Relaxed point defects in PtGa (P213)

Each is one defect in a periodic cell, named by the atoms that it adds and removes. Nearby atoms may have rearranged, and its site needn't be the most stable one. Unless it was free, the lattice is the bulk crystal's, which may come from another functional.

One interstitial H atom (Ga4HPt4), relaxed in r2SCAN with the lattice free:
9
Lattice="0.0017 -4.9779 0.0023 4.9765 4.9755 -0.0001 0.0002 4.9763 4.976" pbc="T T T"
Ga 3.185 -0.474 0.399
Pt 0.626 0.511 0.375
Ga 2.241 2.087 1.848
Pt 4.744 2.943 1.958
Pt 2.2 4.526 2.816
Ga 4.634 5.445 2.814
H 1.759 0.952 3.949
Ga 0.624 3.053 4.431
Pt 3.161 7.061 4.39
